Relaxed crystal structures

BaPd2In (Pmmn), relaxed in LDA:
{"group": "Pmmn", "origin": 2, "cell": {"a": 4.544, "b": 7.153, "c": 5.924}, "sites": [["Ba", "2a", 0.25, 0.25, 0.1478], ["Pd", "4e", 0.25, 0.0554, 0.6236], ["In", "2b", 0.25, 0.75, 0.3543]]}

BaPd2In (Pnma), relaxed in LDA:
{"group": "Pnma", "cell": {"a": 7.579, "b": 6.982, "c": 6.878}, "sites": [["Ba", "4c", 0.0082, 0.25, 0.6647], ["Pd", "8d", 0.1634, 0.0572, 0.0716], ["In", "4c", 0.3581, 0.25, 0.3346]]}

SrPd2In (Pnma), relaxed in r2SCAN:
{"group": "Pnma", "cell": {"a": 7.606, "b": 7.077, "c": 6.823}, "sites": [["Sr", "4c", 0.0114, 0.25, 0.6687], ["Pd", "8d", 0.1708, 0.0559, 0.065], ["In", "4c", 0.3659, 0.25, 0.33]]}

Rh2InSi (Pnma), relaxed in r2SCAN:
{"group": "Pnma", "cell": {"a": 6.103, "b": 6.995, "c": 5.776}, "sites": [["In", "4c", -0.0225, 0.25, 0.5604], ["Rh", "8d", 0.1753, 0.0339, 0.1718], ["Si", "4c", 0.4014, 0.25, 0.4374]]}
